Relaxed structures from a DFT study of V on Si's site at the 30° Shockley partial in Si (Fd-3m)

They can include metastable forms and reference structures, such as a clean host or a free molecule. Learned potentials proposed many of the starting structures, and made any amorphous part.

The defect in the dipole's cell (Si575V, net moment 1 μB), relaxed in r2SCAN:
576
Lattice="20.5541 -18.8822 0.9265 19.5229 18.8822 -0.7957 0 0 15.3992" pbc="T T T"
Si 11.99 9.04 -0.315
Si 25.386 6.668 -0.162
Si 25.365 9.012 -0.177
Si 14.228 9.826 -0.198
Si 27.591 9.759 -0.23
Si 14.253 12.198 -0.177
Si 16.541 3.535 -0.079
Si 23.216 3.533 -0.058
Si 16.494 5.893 -0.147
Si 23.173 5.883 -0.114
Si 18.72 6.671 -0.116
Si 18.703 9.028 -0.134
Si 20.929 9.806 -0.128
Si 20.939 12.163 -0.103
Si 23.161 12.944 -0.127
Si 16.499 12.962 -0.114
Si 23.196 15.3 -0.064
Si 21.009 2.742 -0.037
Si 16.558 15.321 -0.042
Si 18.803 16.11 -0.018
Si 12.376 -0.42 0.142
Si 18.91 -0.397 0.087
Si 14.546 0.386 0.071
Si 21.115 0.389 0.07
Si 12.419 -2.791 0.267
Si 25.759 -2.734 0.258
Si 28.089 -6.643 0.407
Si 10.29 -6.057 0.439
Si 10.283 -3.746 0.438
Si 30.322 -5.809 0.51
Si 30.319 -3.41 0.453
Si 8.06 -6.778 0.572
Si 5.882 -2.786 0.674
Si 32.58 -2.65 0.826
Si 5.955 -0.402 0.849
Si 3.793 0.406 0.939
Si 39.558 -0.404 1.063
Si 37.369 0.406 1.111
Si 4.071 2.763 1.159
Si 6.337 3.53 1.241
Si 32.814 -0.282 1.261
Si 33.284 3.634 1.325
Si 6.381 5.897 1.318
Si 31.074 3.082 1.481
Si 33.167 5.96 1.464
Si 8.628 6.655 1.519
Si 10.875 9.857 1.581
Si 9.186 -0.636 1.718
Si 10.947 2.691 1.681
Si 13.132 5.884 1.682
Si 26.518 5.9 1.748
Si 28.774 6.558 1.699
Si 28.718 8.934 1.667
Si 15.353 9.04 1.738
Si 13.168 3.518 1.765
Si 26.541 3.559 1.809
Si 19.837 5.882 1.817
Si 15.362 6.676 1.762
Si 22.055 6.662 1.809
Si 22.036 9.015 1.793
Si 17.586 9.815 1.787
Si 24.255 9.79 1.758
Si 24.256 12.139 1.778
Si 17.605 12.175 1.813
Si 19.836 12.955 1.83
Si 24.477 0.399 1.947
Si 17.669 2.743 1.868
Si 24.344 2.747 1.862
Si 19.885 3.527 1.876
Si 19.888 15.312 1.9
Si 22.115 16.105 1.883
Si 15.59 -0.407 2.044
Si 22.271 -0.396 1.987
Si 28.84 -0.317 1.978
Si 11.244 0.362 2.037
Si 17.794 0.389 2.008
Si 17.976 -16.108 2.082
Si 20.202 -15.314 2.071
Si 20.25 -12.957 2.143
Si 20.177 -3.532 2.116
Si 15.718 -2.763 2.13
Si 22.394 -2.747 2.124
Si 22.479 -12.173 2.163
Si 15.849 -12.146 2.188
Si 15.831 -9.804 2.223
Si 22.493 -9.812 2.195
Si 18.045 -9.021 2.189
Si 24.725 -9.029 2.244
Si 18.018 -6.671 2.179
Si 24.714 -6.664 2.225
Si 13.565 -5.926 2.242
Si 20.234 -5.885 2.171
Si 13.523 -3.57 2.193
Si 26.905 -3.499 2.227
Si 26.944 -5.868 2.305
Si 9.171 -2.898 2.328
Si 29.127 -2.662 2.317
Si 30.885 0.731 2.264
Si 29.202 -9.841 2.404
Si 11.386 -9.105 2.352
Si 11.373 -6.761 2.372
Si 31.447 -6.638 2.466
Si 6.95 -5.982 2.504
Si 6.965 -3.639 2.547
Si 33.69 -5.866 2.659
Si 33.727 -3.489 2.734
Si 7.259 0.359 2.697
Si 36.008 -2.758 2.813
Si 2.721 -0.408 2.857
Si 0.532 0.402 2.907
Si 36.288 -0.404 3.027
Si 34.13 0.426 3.112
Si 7.48 2.702 3.149
Si 34.205 2.795 3.288
V 29.765 2.819 3.386
Si 31.944 6.573 3.399
Si 9.748 3.434 3.537
Si 29.839 5.414 3.519
Si 9.753 5.828 3.477
Si 11.991 9.041 3.533
Si 11.986 6.657 3.579
Si 14.226 9.831 3.648
Si 27.598 9.76 3.584
Si 14.311 2.735 3.731
Si 16.488 5.888 3.703
Si 23.177 5.882 3.732
Si 18.715 6.668 3.733
Si 25.393 6.661 3.684
Si 18.703 9.026 3.714
Si 25.371 9.009 3.669
Si 20.928 9.807 3.719
Si 14.246 12.206 3.668
Si 20.945 12.164 3.743
Si 23.169 12.945 3.717
Si 16.492 12.965 3.739
Si 21.013 2.741 3.808
Si 16.534 3.528 3.772
Si 23.22 3.529 3.788
Si 16.545 15.325 3.813
Si 23.217 15.303 3.779
Si 18.788 16.11 3.837
Si 18.946 -0.401 3.924
Si 25.536 -0.356 3.924
Si 21.15 0.387 3.906
Si 27.706 0.501 3.872
Si 27.477 2.916 3.871
Si 21.285 -16.112 3.989
Si 16.896 -15.302 4.035
Si 23.526 -15.32 4.017
Si 19.045 -2.758 4.03
Si 12.223 -0.438 4.046
Si 14.433 0.382 3.951
Si 23.582 -12.959 4.092
Si 16.93 -12.947 4.101
Si 19.149 -12.165 4.078
Si 19.153 -9.808 4.11
Si 21.377 -9.025 4.117
Si 21.356 -6.666 4.104
Si 16.887 -5.914 4.104
Si 23.583 -5.881 4.134
Si 16.837 -3.556 4.053
Si 23.531 -3.52 4.073
Si 12.412 -2.786 4.122
Si 25.754 -2.711 4.116
Si 25.823 -12.182 4.16
Si 12.476 -9.946 4.233
Si 25.848 -9.813 4.183
Si 14.682 -9.085 4.158
Si 14.676 -6.723 4.152
Si 28.086 -9.028 4.301
Si 28.093 -6.645 4.255
Si 10.245 -5.938 4.289
Si 10.225 -3.574 4.298
Si 30.338 -3.426 4.296
Si 8.054 -6.767 4.406
Si 30.329 -5.819 4.354
Si 5.923 -2.805 4.513
Si 6.136 -0.44 4.635
Si 32.607 -2.671 4.657
Si 3.93 0.388 4.742
Si 30.882 0.736 4.746
Si 39.493 -0.403 4.95
Si 32.946 -0.314 4.995
Si 37.3 0.406 5.012
Si 4.09 2.754 4.997
Si 6.352 3.519 5.074
Si 33.128 3.628 5.241
Si 6.39 5.89 5.158
Si 33.143 5.958 5.303
Si 30.875 3.05 5.429
Si 28.756 6.543 5.392
Si 8.633 6.652 5.363
Si 10.874 9.855 5.431
Si 10.921 2.677 5.545
Si 13.124 5.873 5.535
Si 28.708 8.92 5.462
Si 13.155 3.503 5.618
Si 26.498 5.914 5.621
Si 15.356 6.669 5.61
Si 15.351 9.035 5.583
Si 22.035 9.015 5.64
Si 17.586 9.811 5.634
Si 24.253 9.789 5.602
Si 24.251 12.136 5.629
Si 28.979 -0.318 5.714
Si 17.673 2.745 5.714
Si 19.887 3.528 5.724
Si 19.837 5.883 5.664
Si 22.055 6.663 5.655
Si 17.608 12.171 5.657
Si 19.84 12.953 5.675
Si 19.895 15.311 5.74
Si 22.125 16.105 5.722
Si 15.625 -0.408 5.848
Si 17.819 0.39 5.829
Si 24.427 0.395 5.849
Si 24.244 2.741 5.767
Si 26.395 3.581 5.776
Si 17.964 -16.109 5.944
Si 20.192 -15.314 5.927
Si 22.235 -0.405 5.863
Si 20.244 -12.956 5.998
Si 15.831 -12.154 6.039
Si 22.473 -12.169 6.017
Si 22.492 -9.808 6.046
Si 18.038 -9.027 6.038
Si 18.011 -6.676 6.031
Si 20.227 -5.892 6.022
Si 13.528 -3.576 6.038
Si 20.168 -3.539 5.968
Si 15.723 -2.764 5.97
Si 22.382 -2.754 5.978
Si 11.088 0.342 5.986
Si 15.823 -9.811 6.073
Si 24.725 -9.025 6.095
Si 24.719 -6.659 6.074
Si 13.567 -5.933 6.079
Si 26.921 -3.49 6.073
Si 29.157 -2.66 6.147
Si 11.379 -9.12 6.153
Si 11.375 -6.774 6.161
Si 26.952 -5.862 6.15
Si 29.203 -9.845 6.252
Si 31.444 -6.642 6.318
Si 6.943 -5.984 6.348
Si 9.145 -2.887 6.302
Si 6.947 -3.643 6.422
Si 33.686 -5.872 6.512
Si 33.724 -3.498 6.59
Si 7.095 0.387 6.649
Si 35.993 -2.753 6.672
Si 2.781 -0.407 6.652
Si 0.589 0.4 6.714
Si 36.145 -0.39 6.919
Si 9.143 -0.633 6.957
Si 33.937 0.44 7.025
Si 7.453 2.72 7.017
Si 34.16 2.792 7.149
Si 9.747 5.833 7.331
Si 32.024 6.704 7.258
Si 9.734 3.442 7.392
Si 29.817 3.567 7.45
Si 29.812 5.915 7.387
Si 11.983 6.657 7.43
Si 11.991 9.039 7.382
Si 27.587 9.757 7.396
Si 25.373 6.68 7.542
Si 25.36 9.021 7.524
Si 14.229 9.824 7.495
Si 14.254 12.195 7.512
Si 14.325 2.735 7.577
Si 27.631 2.774 7.604
Si 16.542 3.536 7.62
Si 16.492 5.894 7.552
Si 23.162 5.886 7.587
Si 18.719 6.671 7.582
Si 18.703 9.028 7.564
Si 20.928 9.806 7.569
Si 20.939 12.163 7.595
Si 23.16 12.943 7.568
Si 16.5 12.96 7.582
Si 23.196 15.3 7.632
Si 25.621 -0.39 7.746
Si 27.83 0.433 7.656
Si 20.973 2.74 7.681
Si 23.165 3.535 7.677
Si 16.559 15.319 7.653
Si 18.804 16.109 7.68
Si 21.298 -16.114 7.83
Si 12.377 -0.421 7.839
Si 18.905 -0.4 7.787
Si 14.546 0.386 7.769
Si 21.108 0.387 7.771
Si 16.866 -15.313 7.885
Si 23.538 -15.323 7.856
Si 23.588 -12.962 7.935
Si 19.136 -12.172 7.93
Si 16.834 -3.542 7.905
Si 23.527 -3.532 7.918
Si 19.041 -2.753 7.882
Si 16.913 -12.957 7.952
Si 25.829 -12.19 8.004
Si 19.147 -9.815 7.959
Si 25.849 -9.819 8.03
Si 14.704 -9.041 8.008
Si 21.371 -9.03 7.967
Si 14.679 -6.692 8.004
Si 21.354 -6.673 7.952
Si 16.889 -5.896 7.955
Si 23.58 -5.89 7.982
Si 12.419 -2.792 7.962
Si 25.752 -2.739 7.96
Si 12.49 -9.833 8.084
Si 28.085 -9.032 8.149
Si 28.089 -6.649 8.105
Si 10.29 -6.06 8.123
Si 10.284 -3.748 8.129
Si 8.059 -6.78 8.234
Si 30.323 -5.823 8.206
Si 30.329 -3.43 8.15
Si 5.882 -2.786 8.367
Si 32.601 -2.706 8.526
Si 5.956 -0.403 8.546
Si 3.794 0.405 8.635
Si 39.553 -0.405 8.758
Si 37.361 0.402 8.805
Si 4.076 2.761 8.854
Si 6.341 3.528 8.938
Si 32.821 -0.367 8.965
Si 6.382 5.895 9.017
Si 33.116 3.615 9.113
Si 33.134 5.95 9.165
Si 8.629 6.653 9.217
Si 28.693 6.723 9.311
Si 28.684 9.053 9.33
Si 10.875 9.85 9.28
Si 9.187 -0.638 9.413
Si 10.948 2.691 9.38
Si 30.913 2.867 9.365
Si 13.132 5.885 9.382
Si 15.352 9.043 9.438
Si 13.169 3.519 9.464
Si 26.527 3.55 9.53
Si 19.834 5.885 9.519
Si 26.497 5.902 9.452
Si 15.361 6.678 9.461
Si 22.052 6.668 9.511
Si 22.035 9.02 9.493
Si 17.587 9.815 9.486
Si 24.252 9.8 9.457
Si 24.255 12.146 9.477
Si 17.605 12.174 9.512
Si 19.837 12.954 9.529
Si 17.658 2.746 9.576
Si 24.33 2.749 9.576
Si 19.869 3.53 9.592
Si 19.89 15.311 9.598
Si 22.118 16.103 9.581
Si 15.591 -0.402 9.744
Si 22.264 -0.398 9.687
Si 28.823 -0.372 9.654
Si 11.244 0.361 9.735
Si 17.795 0.393 9.71
Si 24.468 0.396 9.655
Si 17.973 -16.113 9.777
Si 20.2 -15.317 9.766
Si 20.247 -12.96 9.842
Si 20.174 -3.535 9.815
Si 15.721 -2.757 9.829
Si 22.39 -2.75 9.823
Si 15.825 -12.158 9.893
Si 22.476 -12.177 9.862
Si 15.823 -9.81 9.922
Si 22.49 -9.817 9.894
Si 18.039 -9.026 9.887
Si 24.721 -9.036 9.943
Si 18.014 -6.674 9.877
Si 24.708 -6.674 9.924
Si 13.569 -5.912 9.938
Si 20.231 -5.889 9.869
Si 13.524 -3.559 9.891
Si 26.899 -3.521 9.925
Si 11.387 -9.073 10.039
Si 26.939 -5.884 10.003
Si 9.173 -2.901 10.022
Si 29.122 -2.697 10.007
Si 30.891 0.607 9.957
Si 29.202 -9.845 10.102
Si 11.374 -6.737 10.065
Si 31.45 -6.648 10.165
Si 6.952 -5.987 10.184
Si 6.967 -3.643 10.237
Si 33.699 -5.895 10.36
Si 33.747 -3.532 10.432
Si 7.259 0.354 10.396
Si 36.016 -2.768 10.513
Si 2.722 -0.41 10.554
Si 0.533 0.399 10.602
Si 36.295 -0.414 10.726
Si 34.131 0.39 10.81
Si 7.48 2.699 10.848
Si 34.215 2.77 10.975
Si 32.031 6.718 11.11
Si 9.748 3.432 11.237
Si 29.789 3.723 11.226
Si 9.753 5.827 11.178
Si 29.79 6.027 11.237
Si 11.99 9.04 11.236
Si 11.986 6.656 11.28
Si 27.58 9.807 11.286
Si 14.306 2.737 11.434
Si 27.651 2.776 11.443
Si 16.487 5.891 11.405
Si 23.176 5.886 11.434
Si 18.715 6.671 11.435
Si 25.388 6.676 11.385
Si 18.703 9.029 11.415
Si 25.366 9.024 11.371
Si 14.227 9.827 11.354
Si 20.929 9.809 11.421
Si 14.249 12.2 11.378
Si 20.946 12.166 11.444
Si 23.171 12.948 11.419
Si 16.495 12.96 11.44
Si 21.016 2.745 11.516
Si 16.527 3.531 11.478
Si 23.225 3.532 11.499
Si 16.55 15.319 11.514
Si 23.218 15.304 11.479
Si 18.792 16.107 11.537
Si 18.951 -0.394 11.626
Si 25.522 -0.392 11.624
Si 21.155 0.392 11.61
Si 27.694 0.41 11.554
Si 21.298 -16.116 11.677
Si 16.899 -15.309 11.724
Si 23.535 -15.322 11.711
Si 19.053 -2.748 11.73
Si 12.222 -0.434 11.747
Si 14.434 0.385 11.651
Si 16.926 -12.954 11.797
Si 23.584 -12.962 11.789
Si 19.146 -12.169 11.775
Si 19.149 -9.813 11.808
Si 21.373 -9.03 11.815
Si 21.351 -6.674 11.803
Si 16.902 -5.892 11.803
Si 23.576 -5.893 11.833
Si 16.846 -3.54 11.753
Si 23.522 -3.537 11.77
Si 12.413 -2.78 11.822
Si 25.741 -2.74 11.812
Si 25.825 -12.185 11.858
Si 12.509 -9.835 11.936
Si 25.847 -9.816 11.882
Si 14.715 -9.031 11.857
Si 14.693 -6.682 11.852
Si 28.086 -9.033 12
Si 28.093 -6.652 11.954
Si 10.246 -5.926 11.99
Si 10.225 -3.565 11.998
Si 30.343 -3.44 11.992
Si 8.045 -6.733 12.107
Si 30.33 -5.829 12.052
Si 5.928 -2.816 12.213
Si 6.138 -0.448 12.335
Si 32.631 -2.724 12.351
Si 3.932 0.384 12.441
Si 30.94 0.604 12.407
Si 39.502 -0.407 12.648
Si 32.997 -0.396 12.709
Si 37.312 0.4 12.707
Si 4.091 2.751 12.696
Si 6.352 3.518 12.774
Si 33.152 3.624 12.913
Si 6.389 5.889 12.859
Si 30.955 2.861 13.016
Si 33.15 5.957 13.006
Si 8.633 6.652 13.064
Si 10.873 9.857 13.133
Si 10.918 2.677 13.248
Si 13.122 5.874 13.237
Si 28.698 6.723 13.199
Si 28.689 9.053 13.204
Si 13.15 3.503 13.321
Si 26.501 5.903 13.306
Si 15.355 6.669 13.314
Si 15.35 9.035 13.289
Si 22.037 9.017 13.343
Si 17.586 9.811 13.337
Si 24.254 9.794 13.308
Si 24.251 12.14 13.333
Si 28.99 -0.346 13.403
Si 17.674 2.748 13.415
Si 24.344 2.751 13.43
Si 19.889 3.53 13.426
Si 26.546 3.552 13.373
Si 19.84 5.885 13.365
Si 22.058 6.665 13.358
Si 17.609 12.171 13.361
Si 19.842 12.953 13.377
Si 19.897 15.311 13.443
Si 22.127 16.105 13.424
Si 15.627 -0.402 13.549
Si 17.822 0.395 13.53
Si 24.444 0.398 13.546
Si 18 -16.115 13.616
Si 20.216 -15.315 13.613
Si 22.247 -0.397 13.565
Si 20.249 -12.957 13.692
Si 15.837 -12.152 13.735
Si 22.477 -12.169 13.714
Si 22.493 -9.809 13.744
Si 18.043 -9.023 13.738
Si 18.015 -6.671 13.731
Si 20.231 -5.888 13.722
Si 13.532 -3.561 13.74
Si 20.173 -3.533 13.668
Si 15.728 -2.756 13.671
Si 22.389 -2.75 13.676
Si 11.087 0.342 13.688
Si 15.828 -9.805 13.772
Si 24.725 -9.028 13.795
Si 24.716 -6.664 13.773
Si 13.576 -5.914 13.782
Si 26.95 -5.87 13.849
Si 26.915 -3.502 13.768
Si 29.15 -2.677 13.839
Si 11.391 -9.076 13.87
Si 11.38 -6.741 13.87
Si 29.203 -9.844 13.953
Si 31.443 -6.638 14.023
Si 9.145 -2.888 14.007
Si 6.946 -5.989 14.069
Si 6.949 -3.646 14.132
Si 33.686 -5.873 14.225
Si 33.724 -3.498 14.308
Si 35.997 -2.758 14.373
Si 2.783 -0.407 14.353
Si 0.591 0.4 14.415
Si 7.093 0.385 14.35
Si 36.171 -0.397 14.623
Si 9.142 -0.634 14.662
Si 33.973 0.439 14.708
Si 7.449 2.718 14.719
Si 34.255 2.786 14.771
Si 29.868 3.559 14.978
Si 9.745 5.833 15.032
Si 32.041 6.706 14.959
Si 9.73 3.442 15.094
Si 29.834 5.909 15.074
Si 11.981 6.658 15.131
Si 27.859 0.436 15.35
Si 14.324 2.735 15.278
Si 27.685 2.777 15.288
Si 25.643 -0.384 15.443
Si 21.3 -16.113 15.53
Si 16.933 -15.307 15.552
Si 23.539 -15.324 15.556
Si 16.93 -12.952 15.644
Si 23.589 -12.962 15.634
Si 19.149 -12.166 15.625
Si 16.838 -3.539 15.605
Si 23.533 -3.527 15.618
Si 19.045 -2.75 15.582
Si 25.83 -12.188 15.704
Si 19.153 -9.81 15.659
Si 25.849 -9.817 15.73
Si 14.71 -9.038 15.709
Si 21.377 -9.026 15.666
Si 14.682 -6.689 15.705
Si 21.358 -6.668 15.653
Si 16.892 -5.893 15.656
Si 23.584 -5.885 15.682
Si 12.497 -9.831 15.789
Si 28.086 -9.028 15.85
